Relaxed crystal structures

Cs3H2PO3(HPO3) (Cm), relaxed in r2SCAN:
{"group": "Cm", "cell": {"a": 11.159, "b": 6.168, "c": 8.633, "beta": 117}, "sites": [["Cs", "2a", 0, 0, 0], ["Cs", "2a", 0.8098, 0, 0.3748], ["Cs", "2a", 0.1812, 0, 0.6344], ["P", "2a", 0.4547, 0, 0.2469], ["P", "2a", 0.5382, 0, 0.7708], ["O", "2a", 0.3947, 0, 0.0406], ["O", "2a", 0.5881, 0, 0.9702], ["O", "4b", 0.5284, 0.2088, 0.3204], ["O", "4b", 0.4642, 0.2079, 0.6878], ["H", "2a", 0.3335, 0, 0.2625], ["H", "2a", 0.6598, 0, 0.7535], ["H", "2a", 0.4758, 0, 0.0075]]}

(H3O)Cs3(SO4)2·H2O (Cm), relaxed in r2SCAN:
{"group": "Cm", "cell": {"a": 11.649, "b": 5.916, "c": 9.981, "beta": 94.12}, "sites": [["Cs", "2a", 0, 0, 0.5], ["Cs", "2a", 0.3404, 0, 0.2366], ["Cs", "2a", 0.6673, 0, 0.7545], ["S", "2a", 0.6541, 0, 0.3114], ["S", "2a", 0.3531, 0, 0.6765], ["O", "2a", 0.6574, 0, 0.4582], ["O", "2a", 0.3636, 0, 0.5306], ["O", "2a", 0.7696, 0, 0.2611], ["O", "2a", 0.2319, 0, 0.71], ["O", "4b", 0.088, 0.2957, 0.2597], ["O", "4b", 0.9135, 0.2954, 0.7353], ["O", "2a", 0.0891, 0, 0.0794], ["O", "2a", 0.9179, 0, 0.926], ["H", "4b", 0.0891, 0.1357, 0.1429], ["H", "4b", 0.9165, 0.1318, 0.8632], ["H", "2a", 0.0106, 0, 0.0086]]}

(H3O)Cs3(SO4)2·H2O (P1), relaxed in r2SCAN:
{"group": "P1", "cell": {"a": 7.1, "b": 6.281, "c": 8.149, "alpha": 91.37, "beta": 93.24, "gamma": 118.28}, "sites": [["Cs", "1a", 0, 0.01, 0.5], ["Cs", "1a", 0.6451, 0.3325, 0.2467], ["Cs", "1a", 0.3748, 0.725, 0.7017], ["S", "1a", 0.3371, 0.6725, 0.2551], ["S", "1a", 0.7073, 0.3972, 0.7185], ["O", "1a", 0.28, 0.6757, 0.0727], ["O", "1a", 0.7141, 0.2532, 0.8624], ["O", "1a", 0.5724, 0.7942, 0.2864], ["O", "1a", 0.4893, 0.2775, 0.6368], ["O", "1a", 0.2468, 0.8046, 0.3455], ["O", "1a", 0.8675, 0.4114, 0.6052], ["O", "1a", 0.2422, 0.4174, 0.2971], ["O", "1a", 0.7616, 0.6455, 0.7819], ["O", "1a", 0.0629, 0.263, 0.9329], ["O", "1a", 0.9901, 0.8703, 0.0581], ["H", "1a", 0.1548, 0.4253, 0.0019], ["H", "1a", 0.9131, 0.2535, 0.9012], ["H", "1a", 0.9012, 0.7678, 0.9603], ["H", "1a", 0.1047, 0.8274, 0.0765], ["H", "1a", 0.045, 0.1136, 0.9955]]}

(H3O)Cs3(SO4)2·H2O (P1), relaxed in r2SCAN:
{"group": "P1", "cell": {"a": 6.996, "b": 6.413, "c": 8.214, "alpha": 88.26, "beta": 95.15, "gamma": 118.91}, "sites": [["Cs", "1a", 0.99, 0.98, 0.5], ["Cs", "1a", 0.6313, 0.2977, 0.2668], ["Cs", "1a", 0.3492, 0.6684, 0.7423], ["S", "1a", 0.3007, 0.6342, 0.2746], ["S", "1a", 0.6792, 0.3284, 0.7331], ["O", "1a", 0.2991, 0.7514, 0.1157], ["O", "1a", 0.6881, 0.221, 0.8973], ["O", "1a", 0.2193, 0.3733, 0.2402], ["O", "1a", 0.7607, 0.5885, 0.7584], ["O", "1a", 0.5247, 0.7377, 0.3547], ["O", "1a", 0.4508, 0.2147, 0.661], ["O", "1a", 0.1518, 0.6553, 0.3806], ["O", "1a", 0.8218, 0.2938, 0.6283], ["O", "1a", 0.03, 0.1919, 0.9706], ["O", "1a", 0.9325, 0.7777, 0.0479], ["H", "1a", 0.8889, 0.2051, 0.9389], ["H", "1a", 0.109, 0.2846, 0.0795], ["H", "1a", 0.0692, 0.7679, 0.0751], ["H", "1a", 0.8652, 0.6879, 0.9431], ["H", "1a", -0.0135, 0.013, 0.0004]]}
